Relaxed point defects in HfSi5N8 (C2/m)

Each is one defect in a periodic cell, named by the atoms that it adds and removes. Nearby atoms may have rearranged, and its site needn't be the most stable one. Unless it was free, the lattice is the bulk crystal's, which may come from another functional.

O in place of one N atom (Hf8N63OSi40, charge -1, atomic moments summing to 1.3 μB), loosely relaxed in r2SCAN:
112
Lattice="0.0818 5.9108 -7.699 -0.0818 5.9108 7.699 13.666 1.4777 0.0003" pbc="T T T"
N 1.479 7.387 -5.961
N 5.787 5.91 -5.794
Si 7.507 5.91 -5.578
Hf 13.513 7.396 -5.625
N 7.982 7.387 -4.755
Si 2.122 4.428 -4.382
N 3.846 4.427 -4.358
Si 4.777 5.91 -4.383
Si 2.127 7.401 -4.366
Si 4.782 8.868 -4.384
N 3.853 7.391 -4.348
N 12.201 4.408 -4.026
N 12.165 7.377 -3.996
N 1.511 5.906 -3.731
N 1.516 8.887 -3.71
Si 11.606 5.893 -3.351
Si 11.61 8.875 -3.362
Si 8.95 4.427 -3.312
N 9.88 5.898 -3.339
Si 8.964 7.387 -3.314
N 9.883 8.873 -3.343
N 5.755 2.954 -2.943
N 5.758 5.908 -2.944
N 5.761 8.868 -2.943
Si 6.226 4.432 -2.116
Si 6.232 7.387 -2.12
Si 6.233 10.343 -2.118
Hf 0.301 2.971 -1.964
Hf 0.271 5.916 -2.004
Hf 0.293 8.841 -1.99
N 7.944 4.425 -1.901
N 7.951 7.387 -1.905
N 7.951 10.347 -1.901
N 12.315 2.945 -1.776
N 12.305 5.897 -1.765
N 12.297 8.873 -1.767
N 1.298 1.491 -0.995
N 1.281 4.445 -1.003
N 1.274 7.378 -1
N 1.262 10.326 -0.981
N 5.53 1.482 -0.528
N 5.521 4.436 -0.532
N 5.527 7.385 -0.534
N 5.533 10.341 -0.53
N 10.343 1.47 -0.369
N 10.344 4.42 -0.39
N 10.347 7.389 -0.383
N 10.344 10.353 -0.366
Si 11.289 11.825 -0.368
Si 8.615 1.476 -0.285
Si 11.33 2.948 -0.339
Si 8.623 4.428 -0.291
Si 11.306 5.899 -0.344
Si 8.624 7.386 -0.292
Si 11.316 8.869 -0.338
Si 8.615 10.345 -0.286
Si 2.371 1.48 0.319
Si 5.042 2.961 0.288
Si 2.336 4.437 0.323
Si 5.033 5.912 0.285
Si 2.336 7.387 0.317
N 3.32 8.857 0.346
Si 5.043 8.861 0.281
Si 2.371 10.343 0.3
N 3.332 11.82 0.335
Si 5.051 11.821 0.284
N 3.321 2.966 0.361
N 3.309 5.914 0.369
N 8.142 2.953 0.534
N 8.145 5.908 0.53
N 8.144 8.864 0.532
N 8.136 11.82 0.536
O 12.318 11.826 0.932
N 12.395 2.896 0.954
N 12.368 5.885 0.968
N 12.386 8.931 0.967
N 1.334 4.442 1.742
N 1.336 7.398 1.746
N 1.385 10.347 1.712
N 5.71 2.956 1.903
N 5.707 5.914 1.898
Hf 13.304 7.39 1.892
N 5.705 8.862 1.899
Hf 13.371 4.36 1.971
Hf 13.418 10.414 2.008
Si 7.43 2.954 2.118
Si 7.428 5.91 2.111
Si 7.426 8.864 2.114
N 7.896 4.435 2.941
N 7.893 7.387 2.941
N 7.893 10.339 2.943
Si 2.046 4.443 3.316
N 3.769 4.437 3.333
Si 4.703 5.91 3.312
Si 2.044 7.376 3.323
N 3.765 7.387 3.341
Si 4.699 8.865 3.312
N 12.138 4.463 3.706
N 12.151 7.382 3.674
N 1.419 5.91 4.004
N 1.392 8.854 3.962
Si 11.519 8.852 4.345
Si 8.873 4.434 4.383
N 9.799 5.916 4.365
Si 11.52 5.923 4.36
Si 8.865 7.387 4.385
N 9.797 8.857 4.359
N 5.676 5.911 4.757
Si 6.146 7.389 5.583
Hf 0.244 5.915 5.759
N 7.864 7.387 5.8
N 12.234 5.92 5.951

O in place of one N atom (Hf8N63OSi40, atomic moments summing to 0.7 μB), loosely relaxed in r2SCAN:
112
Lattice="0.0818 5.9108 -7.699 -0.0818 5.9108 7.699 13.666 1.4777 0.0003" pbc="T T T"
N 1.427 7.386 -5.926
N 5.793 5.909 -5.79
Hf 13.49 7.346 -5.689
Si 7.514 5.909 -5.576
N 7.985 7.388 -4.756
Si 2.124 4.432 -4.364
N 3.84 4.431 -4.35
Si 4.783 5.909 -4.381
Si 4.781 8.866 -4.381
Si 2.132 7.395 -4.347
N 3.846 7.385 -4.348
N 12.21 4.411 -4.029
N 12.21 7.406 -4.03
N 1.474 5.91 -3.707
N 1.508 8.866 -3.668
Si 11.62 5.909 -3.377
Si 11.599 8.878 -3.367
Si 8.96 4.431 -3.314
N 9.898 5.909 -3.349
Si 8.96 7.387 -3.315
N 9.885 8.871 -3.341
N 5.755 2.955 -2.94
N 5.755 5.908 -2.94
N 5.753 8.865 -2.939
Si 6.227 4.431 -2.114
Si 6.229 7.385 -2.117
Si 6.225 10.342 -2.116
Hf 0.305 2.956 -1.938
N 7.948 4.432 -1.905
Hf 0.305 5.907 -1.937
N 7.95 7.386 -1.906
Hf 0.326 8.856 -1.928
N 7.947 10.345 -1.904
N 12.317 2.943 -1.787
N 12.321 5.909 -1.792
N 12.318 8.875 -1.787
N 1.287 1.486 -0.96
N 1.281 4.431 -0.964
N 1.287 7.377 -0.96
N 1.266 10.342 -0.945
N 5.525 1.481 -0.527
N 5.517 4.431 -0.528
N 5.526 7.382 -0.528
N 5.525 10.342 -0.526
N 10.344 1.464 -0.394
Si 11.311 2.946 -0.363
N 10.347 4.426 -0.407
Si 11.298 5.909 -0.386
N 10.347 7.393 -0.406
Si 11.311 8.872 -0.364
N 10.344 10.354 -0.394
Si 11.283 11.82 -0.408
Si 8.609 1.474 -0.29
Si 8.619 4.43 -0.293
Si 8.618 7.388 -0.294
Si 8.609 10.344 -0.291
Si 5.044 2.955 0.296
Si 5.043 5.908 0.294
Si 5.056 8.86 0.291
Si 2.39 10.342 0.328
Si 5.055 11.824 0.292
Si 2.36 1.477 0.355
N 3.315 2.956 0.4
Si 2.35 4.432 0.358
N 3.315 5.907 0.399
Si 2.36 7.386 0.355
N 3.329 8.858 0.373
N 3.329 11.826 0.372
N 8.148 2.953 0.533
N 8.151 5.909 0.532
N 8.147 8.865 0.533
N 8.141 11.82 0.535
N 12.393 2.895 0.932
N 12.387 5.909 0.913
N 12.392 8.924 0.932
O 12.344 11.82 0.88
N 1.383 10.342 1.727
N 1.324 4.432 1.765
N 1.346 7.388 1.773
N 5.711 2.954 1.909
Hf 13.32 4.406 1.888
N 5.71 5.91 1.907
Hf 13.32 7.412 1.887
N 5.713 8.866 1.908
Hf 13.409 10.383 2.01
Si 7.433 2.954 2.119
Si 7.432 5.909 2.115
Si 7.435 8.864 2.12
N 7.9 4.433 2.942
N 7.901 7.385 2.942
N 7.904 10.342 2.944
Si 2.036 4.432 3.346
N 3.758 4.431 3.34
Si 4.699 5.907 3.316
N 3.765 7.389 3.35
Si 4.702 8.865 3.317
Si 2.05 7.379 3.352
N 12.15 4.435 3.65
N 12.15 7.382 3.65
N 1.426 5.909 4.03
N 1.392 8.864 3.992
Si 11.534 5.909 4.324
Si 11.517 8.85 4.333
Si 8.871 4.434 4.384
N 9.815 5.909 4.36
Si 8.871 7.383 4.385
N 9.803 8.858 4.36
N 5.67 5.909 4.76
Si 6.143 7.387 5.583
Hf 0.244 5.918 5.771
N 7.865 7.383 5.795
N 12.243 5.909 5.919

O in place of one N atom (Hf16N127OSi80, charge +1), loosely relaxed in r2SCAN:
224
Lattice="0.0818 11.8217 -7.699 -0.0818 11.8217 7.699 13.5841 1.4777 7.6993" pbc="T T T"
N 1.424 13.3 -5.913
Si 4.79 11.822 -4.39
N 3.852 13.301 -4.361
Si 2.14 10.344 -4.333
Si 2.138 13.3 -4.33
N 1.517 14.778 -3.652
N 1.528 8.867 -3.648
N 1.528 11.82 -3.648
N 5.761 11.822 -2.948
N 5.761 14.777 -2.948
Si 6.231 10.344 -2.126
Si 6.23 13.299 -2.124
Hf 0.33 5.904 -1.921
Hf 0.329 8.855 -1.933
Hf 0.33 11.833 -1.932
N 7.953 13.299 -1.914
Hf 0.33 14.784 -1.921
Hf 0.331 17.736 -1.913
N 1.278 4.432 -0.927
N 1.274 7.388 -0.929
N 1.23 10.344 -0.902
N 1.275 13.3 -0.929
N 1.278 16.256 -0.926
N 1.287 19.212 -0.93
N 5.518 7.391 -0.537
N 5.517 10.345 -0.538
N 5.518 13.298 -0.536
N 5.521 16.253 -0.536
Si 11.307 11.821 -0.398
N 10.35 13.296 -0.427
Si 8.62 10.344 -0.304
Si 8.621 13.298 -0.304
Si 8.62 16.252 -0.305
Si 5.053 5.913 0.29
Si 5.052 8.868 0.288
Si 5.052 11.821 0.289
Si 5.054 14.777 0.291
Si 5.055 17.732 0.29
N 3.324 2.957 0.407
Si 2.366 4.433 0.377
N 3.321 5.914 0.408
Si 2.367 7.387 0.368
N 3.316 8.87 0.402
Si 2.365 10.345 0.359
N 3.316 11.82 0.403
Si 2.367 13.303 0.368
N 3.322 14.776 0.41
Si 2.367 16.257 0.378
N 3.325 17.732 0.408
Si 2.372 19.211 0.379
N 3.328 20.689 0.407
Si 2.373 22.166 0.38
N 8.151 8.867 0.523
N 8.152 11.821 0.524
N 8.153 14.775 0.524
N 8.156 17.731 0.523
N 12.401 11.821 0.903
N 12.4 14.774 0.897
N 1.338 4.44 1.786
N 1.337 7.398 1.79
N 1.319 10.344 1.772
N 1.338 13.29 1.791
N 1.339 16.248 1.786
N 1.343 19.21 1.786
N 1.341 22.166 1.785
N 5.719 2.957 1.901
N 5.718 5.915 1.902
N 5.715 8.87 1.902
Hf 13.346 10.342 1.896
N 5.715 11.819 1.902
Hf 13.346 13.3 1.896
N 5.719 14.772 1.903
Hf 13.345 16.25 1.892
N 5.721 17.729 1.901
N 5.722 20.686 1.901
Si 7.441 5.912 2.11
Si 7.44 8.867 2.11
Si 7.44 11.821 2.11
Si 7.442 14.776 2.111
Si 7.443 17.731 2.11
Si 7.442 20.686 2.114
N 7.91 4.434 2.934
N 7.91 7.39 2.934
N 7.911 10.345 2.936
N 7.912 13.297 2.936
N 7.913 16.253 2.934
N 7.913 19.208 2.935
Si 4.708 2.956 3.309
N 3.768 4.434 3.339
Si 4.709 5.91 3.311
N 3.767 7.391 3.344
Si 4.71 8.866 3.312
N 3.76 10.345 3.34
Si 4.711 11.822 3.313
N 3.768 13.298 3.346
Si 4.711 14.778 3.313
N 3.769 16.254 3.341
Si 4.711 17.731 3.309
N 3.772 19.209 3.338
Si 4.71 20.687 3.308
N 3.772 22.165 3.336
Si 2.052 4.433 3.368
Si 2.056 7.38 3.375
Si 2.05 10.344 3.367
Si 2.057 13.308 3.376
Si 2.054 16.256 3.369
Si 2.058 19.209 3.368
N 12.158 7.389 3.627
N 12.157 16.254 3.627
N 12.15 19.212 3.613
N 12.172 10.348 3.653
N 12.172 13.295 3.653
N 1.432 5.91 4.049
N 1.402 8.866 4.017
N 1.402 11.822 4.018
N 1.433 14.778 4.049
N 1.436 17.732 4.047
N 9.821 2.954 4.34
N 9.823 5.911 4.342
Si 11.537 5.909 4.303
N 9.825 8.868 4.344
Si 11.54 8.863 4.312
Si 11.542 11.821 4.326
N 9.825 14.775 4.346
Si 11.539 14.78 4.313
N 9.823 17.732 4.344
Si 11.537 17.734 4.303
N 9.822 20.69 4.341
Si 11.535 20.689 4.297
Si 8.882 4.434 4.375
Si 8.884 7.389 4.374
Si 8.885 10.343 4.374
N 9.828 11.821 4.354
Si 8.884 13.299 4.375
Si 8.884 16.254 4.375
Si 8.883 19.21 4.376
Si 8.881 22.166 4.377
N 5.68 5.912 4.752
N 5.682 8.869 4.752
N 5.684 11.82 4.753
N 5.684 14.776 4.753
N 5.681 17.732 4.752
N 5.68 20.688 4.751
Si 6.15 4.432 5.575
Si 6.152 7.388 5.576
Si 6.156 10.344 5.579
Si 6.155 13.3 5.578
Si 6.153 16.256 5.576
Si 6.15 19.211 5.574
N 7.872 4.433 5.783
N 7.876 7.39 5.784
Hf 0.252 8.866 5.796
N 7.882 10.344 5.789
Hf 0.252 11.822 5.796
N 7.881 13.298 5.789
Hf 0.249 14.774 5.786
N 7.876 16.254 5.785
N 7.872 19.211 5.784
N 7.871 22.167 5.785
N 12.249 5.905 5.885
N 12.248 8.864 5.897
N 12.249 11.821 5.926
N 12.248 14.779 5.897
N 12.25 17.738 5.886
N 12.251 20.697 5.878
N 1.208 10.344 6.768
N 1.204 13.298 6.769
N 5.442 7.388 7.163
N 5.445 10.344 7.165
N 5.444 13.301 7.164
N 5.439 16.257 7.163
Si 11.226 2.951 7.293
N 10.268 4.429 7.268
Si 11.223 5.905 7.293
N 10.273 7.39 7.283
Si 11.232 8.861 7.308
N 10.278 10.35 7.316
Si 11.202 11.821 7.29
N 10.277 13.292 7.316
Si 11.232 14.781 7.309
N 10.272 16.251 7.285
Si 11.223 17.737 7.294
N 10.268 19.213 7.27
Si 11.226 20.69 7.294
N 10.268 22.166 7.272
Si 8.54 7.387 7.397
Si 8.534 10.343 7.406
Si 8.534 13.299 7.406
Si 8.54 16.255 7.398
Si 8.538 19.211 7.394
Si 4.975 8.866 7.99
Si 4.974 11.823 7.99
Si 4.972 14.779 7.989
N 3.245 11.823 8.106
Si 2.289 13.3 8.078
N 8.074 8.865 8.225
N 8.07 11.821 8.228
N 8.073 14.777 8.225
N 8.073 17.733 8.223
N 12.311 5.911 8.596
N 12.335 8.907 8.603
O 12.283 11.821 8.601
N 12.335 14.736 8.603
N 12.312 17.732 8.597
N 12.318 20.689 8.596
Hf 13.253 7.379 9.581
Hf 13.32 10.319 9.626
N 5.638 11.822 9.601
Hf 13.32 13.323 9.626
Hf 13.254 16.264 9.581
Hf 13.265 19.214 9.591
Si 7.356 11.821 9.815
Si 7.358 14.778 9.812
N 7.829 10.343 10.635
N 7.828 13.299 10.635
N 12.066 10.35 11.296
N 12.066 13.292 11.296
N 12.069 16.253 11.312
N 9.742 11.822 12.043
Si 11.455 11.822 12.009
Si 11.453 14.776 11.996
Si 8.799 13.3 12.076
N 12.171 11.821 13.585
N 12.169 14.767 13.577

O in place of one N atom (Hf8N63OSi40, charge +1), loosely relaxed in HSE06:
112
Lattice="0.0818 5.9108 -7.699 -0.0818 5.9108 7.699 13.666 1.4777 0.0003" pbc="T T T"
N 1.413 7.385 -5.91
N 5.792 5.91 -5.787
Hf 13.484 7.419 -5.757
Si 7.515 5.91 -5.574
N 7.987 7.388 -4.754
N 3.834 4.432 -4.354
Si 4.786 5.91 -4.378
Si 4.789 8.867 -4.377
Si 2.125 4.432 -4.335
Si 2.137 7.397 -4.326
N 3.845 7.387 -4.347
N 12.23 7.383 -4.086
N 1.475 5.912 -3.687
N 1.512 8.869 -3.654
Si 11.611 5.909 -3.383
Si 11.611 8.863 -3.386
Si 8.956 4.432 -3.313
N 9.899 5.91 -3.345
Si 8.956 7.387 -3.313
N 9.899 8.865 -3.344
N 5.755 2.956 -2.936
N 5.753 5.908 -2.936
N 5.758 8.865 -2.935
Si 6.227 4.432 -2.112
Si 6.227 7.387 -2.113
Si 6.231 10.342 -2.112
Hf 0.325 2.959 -1.91
N 7.951 4.431 -1.902
Hf 0.325 5.904 -1.911
N 7.951 7.385 -1.902
Hf 0.323 8.858 -1.926
N 7.957 10.341 -1.898
N 12.326 2.962 -1.804
N 12.327 5.91 -1.806
N 12.327 8.857 -1.804
N 1.273 1.477 -0.933
N 1.279 4.432 -0.928
N 1.273 7.386 -0.933
N 1.224 10.343 -0.904
N 5.514 1.477 -0.525
N 5.513 4.433 -0.525
N 5.512 7.389 -0.526
N 5.514 10.343 -0.526
N 10.359 1.47 -0.377
Si 11.311 2.958 -0.384
N 10.352 4.427 -0.409
Si 11.296 5.91 -0.396
N 10.352 7.393 -0.409
Si 11.312 8.862 -0.385
N 10.358 10.349 -0.377
Si 11.28 11.82 -0.403
Si 8.612 1.477 -0.284
Si 8.616 4.431 -0.291
Si 8.616 7.388 -0.29
Si 8.612 10.342 -0.283
Si 5.052 2.955 0.301
Si 5.051 5.911 0.301
Si 5.049 8.866 0.299
Si 5.049 11.821 0.298
Si 2.366 1.48 0.369
N 3.317 2.954 0.416
Si 2.366 4.432 0.381
N 3.317 5.911 0.416
Si 2.367 7.386 0.369
N 3.311 8.87 0.408
Si 2.362 10.344 0.358
N 3.311 11.819 0.407
N 8.155 2.955 0.538
N 8.156 5.91 0.535
N 8.153 8.865 0.537
N 8.152 11.821 0.538
N 12.422 2.919 0.91
N 12.393 5.911 0.905
N 12.423 8.902 0.909
O 12.362 11.821 0.911
N 1.329 4.432 1.786
N 1.332 7.391 1.789
N 1.309 10.343 1.769
N 5.715 2.955 1.913
Hf 13.333 4.44 1.899
N 5.715 5.914 1.913
Hf 13.333 7.379 1.9
N 5.711 8.868 1.912
Hf 13.403 10.313 1.942
Si 7.437 2.956 2.124
Si 7.438 5.911 2.121
Si 7.435 8.865 2.124
N 7.908 4.434 2.946
N 7.907 7.387 2.946
N 7.905 10.343 2.945
N 3.766 4.433 3.347
Si 4.709 5.909 3.322
Si 4.705 8.865 3.321
Si 2.054 4.432 3.365
Si 2.056 7.38 3.373
N 3.764 7.389 3.352
N 12.149 10.347 3.612
N 12.164 4.435 3.652
N 12.165 7.385 3.652
N 1.43 5.907 4.044
N 1.393 8.864 4.012
Si 11.532 5.91 4.33
Si 11.529 8.868 4.313
Si 8.877 4.432 4.386
N 9.82 5.91 4.364
Si 8.876 7.389 4.386
N 9.818 8.866 4.354
N 5.679 5.91 4.764
Si 6.148 7.388 5.587
Hf 0.24 5.919 5.772
N 7.874 7.388 5.8
N 12.244 5.91 5.927

O in place of one N atom (Hf8N63OSi40, atomic moments summing to 0.7 μB), loosely relaxed in HSE06:
112
Lattice="0.0818 5.9108 -7.699 -0.0818 5.9108 7.699 13.666 1.4777 0.0003" pbc="T T T"
N 1.424 7.383 -5.931
N 5.789 5.909 -5.79
Hf 13.495 7.344 -5.689
Si 7.511 5.909 -5.576
N 7.985 7.387 -4.756
Si 2.117 4.431 -4.371
Si 4.78 5.907 -4.381
Si 2.132 7.398 -4.355
Si 4.782 8.866 -4.382
N 3.835 4.431 -4.35
N 3.846 7.385 -4.349
N 12.218 4.412 -4.024
N 12.218 7.406 -4.024
N 1.465 5.914 -3.722
N 1.503 8.867 -3.677
N 9.902 5.909 -3.35
Si 11.624 5.909 -3.37
Si 11.603 8.877 -3.36
Si 8.961 4.432 -3.314
Si 8.962 7.386 -3.315
N 9.888 8.871 -3.342
N 5.757 2.955 -2.941
N 5.756 5.907 -2.941
N 5.757 8.865 -2.94
Si 6.23 4.431 -2.116
Si 6.231 7.385 -2.118
Si 6.23 10.342 -2.117
Hf 0.304 2.958 -1.946
N 7.951 4.431 -1.905
Hf 0.303 5.905 -1.946
N 7.952 7.384 -1.906
Hf 0.324 8.856 -1.934
N 7.951 10.344 -1.903
N 12.319 2.944 -1.78
N 12.321 5.909 -1.785
N 12.319 8.874 -1.78
N 1.279 1.488 -0.964
N 1.276 4.432 -0.97
N 1.279 7.376 -0.964
N 1.26 10.342 -0.951
N 5.524 1.481 -0.529
N 5.516 4.432 -0.531
N 5.525 7.383 -0.53
N 5.525 10.343 -0.529
N 10.346 1.466 -0.383
Si 11.315 2.947 -0.354
N 10.348 4.425 -0.4
Si 11.298 5.909 -0.379
N 10.348 7.392 -0.399
Si 11.315 8.87 -0.354
N 10.346 10.351 -0.383
Si 11.284 11.82 -0.4
Si 8.611 1.474 -0.288
Si 8.62 4.43 -0.292
Si 8.619 7.387 -0.293
Si 8.611 10.344 -0.288
Si 2.357 1.478 0.349
Si 5.042 2.956 0.293
Si 5.043 5.908 0.291
Si 2.357 7.386 0.349
Si 5.053 8.861 0.289
Si 2.384 10.342 0.323
Si 5.052 11.824 0.289
N 3.313 2.956 0.393
Si 2.348 4.432 0.352
N 3.313 5.908 0.391
N 3.326 8.859 0.367
N 3.325 11.826 0.367
N 8.15 2.953 0.535
N 8.151 5.909 0.533
N 8.148 8.865 0.534
N 8.141 11.82 0.536
N 12.396 2.894 0.945
N 12.388 5.91 0.921
N 12.397 8.924 0.944
O 12.34 11.82 0.892
N 1.375 10.342 1.722
N 1.324 4.432 1.76
N 1.343 7.39 1.768
N 5.709 2.954 1.907
Hf 13.321 4.409 1.892
N 5.708 5.911 1.905
Hf 13.321 7.409 1.893
N 5.709 8.867 1.907
Hf 13.413 10.385 2.01
Si 7.431 2.954 2.119
Si 7.431 5.91 2.116
Si 7.432 8.865 2.12
N 7.901 4.433 2.942
N 7.902 7.386 2.942
N 7.903 10.342 2.944
Si 2.037 4.431 3.338
N 3.758 4.431 3.34
Si 4.701 5.907 3.316
Si 2.051 7.375 3.344
N 3.765 7.388 3.349
Si 4.7 8.866 3.317
N 12.157 4.437 3.661
N 12.157 7.381 3.661
N 1.422 5.907 4.022
N 1.384 8.86 3.977
Si 11.535 5.909 4.335
Si 11.521 8.852 4.339
Si 8.873 4.434 4.384
N 9.816 5.909 4.36
Si 8.873 7.384 4.384
N 9.806 8.858 4.358
N 5.673 5.908 4.759
Si 6.146 7.387 5.582
Hf 0.243 5.918 5.764
N 7.868 7.382 5.796
N 12.245 5.909 5.927

O in place of one N atom (Hf8N63OSi40, charge -1, atomic moments summing to 1.3 μB), loosely relaxed in HSE06:
112
Lattice="0.0818 5.9108 -7.699 -0.0818 5.9108 7.699 13.666 1.4777 0.0003" pbc="T T T"
N 1.48 7.387 -5.965
N 5.788 5.911 -5.796
Si 7.507 5.91 -5.577
Hf 13.516 7.394 -5.606
N 7.98 7.388 -4.754
Si 2.125 4.426 -4.39
N 3.849 4.426 -4.361
Si 4.777 5.91 -4.385
Si 2.128 7.4 -4.371
Si 4.781 8.868 -4.387
N 3.854 7.391 -4.348
N 12.21 4.405 -4.01
N 12.168 7.378 -3.975
N 1.516 5.904 -3.736
N 1.512 8.889 -3.723
Si 11.608 8.877 -3.352
Si 8.952 4.426 -3.311
N 9.879 5.898 -3.338
Si 11.605 5.89 -3.344
Si 8.964 7.387 -3.314
N 9.881 8.874 -3.344
N 5.756 2.953 -2.946
N 5.759 5.908 -2.946
N 5.761 8.867 -2.945
Si 6.227 4.432 -2.118
Si 6.233 7.386 -2.122
Si 6.232 10.343 -2.12
Hf 0.298 2.969 -1.962
Hf 0.266 5.916 -2.009
Hf 0.287 8.843 -1.997
N 7.944 4.424 -1.901
N 7.951 7.387 -1.904
N 7.949 10.346 -1.902
N 12.314 2.945 -1.767
N 12.305 5.895 -1.76
N 12.295 8.873 -1.759
N 1.297 1.492 -1.001
N 1.278 4.444 -1.012
N 1.269 7.38 -1.011
N 1.261 10.327 -0.989
N 5.528 1.482 -0.53
N 5.52 4.437 -0.534
N 5.525 7.385 -0.537
N 5.531 10.34 -0.532
N 10.342 1.47 -0.367
N 10.344 4.419 -0.386
N 10.346 7.388 -0.378
N 10.341 10.354 -0.365
Si 11.287 11.826 -0.362
Si 8.615 1.476 -0.284
Si 11.332 2.948 -0.326
Si 8.624 4.427 -0.29
Si 11.307 5.898 -0.338
Si 8.623 7.386 -0.291
Si 11.312 8.869 -0.332
Si 8.613 10.345 -0.286
Si 2.37 1.48 0.314
Si 5.042 2.961 0.286
Si 2.336 4.438 0.313
Si 5.032 5.913 0.282
Si 2.332 7.388 0.307
N 3.32 8.857 0.342
Si 5.042 8.861 0.28
Si 2.37 10.342 0.293
N 3.332 11.82 0.33
Si 5.052 11.821 0.282
N 3.321 2.966 0.355
N 3.307 5.916 0.362
N 8.141 2.953 0.535
N 8.146 5.907 0.531
N 8.143 8.864 0.532
N 8.134 11.821 0.536
O 12.317 11.828 0.938
N 12.4 2.9 0.966
N 12.372 5.885 0.97
N 12.389 8.923 0.969
N 1.338 4.443 1.734
N 1.339 7.395 1.742
N 1.386 10.346 1.706
N 5.709 2.957 1.902
N 5.707 5.914 1.896
Hf 13.305 7.388 1.892
N 5.707 8.863 1.897
Hf 13.377 4.362 1.976
Hf 13.42 10.41 2.01
Si 7.429 2.955 2.119
Si 7.426 5.91 2.111
Si 7.426 8.864 2.115
N 7.895 4.436 2.943
N 7.893 7.386 2.942
N 7.894 10.339 2.943
Si 2.047 4.446 3.309
N 3.77 4.438 3.333
Si 4.702 5.911 3.309
Si 2.047 7.376 3.317
N 3.767 7.387 3.339
Si 4.7 8.864 3.309
N 12.144 4.463 3.719
N 12.157 7.385 3.683
N 1.419 5.912 3.999
N 1.393 8.853 3.957
Si 8.873 4.435 4.384
N 9.8 5.917 4.364
Si 11.52 5.924 4.364
Si 8.865 7.387 4.386
N 9.797 8.856 4.359
Si 11.518 8.852 4.355
N 5.676 5.911 4.755
Si 6.146 7.389 5.582
Hf 0.243 5.917 5.762
N 7.864 7.386 5.8
N 12.23 5.924 5.955
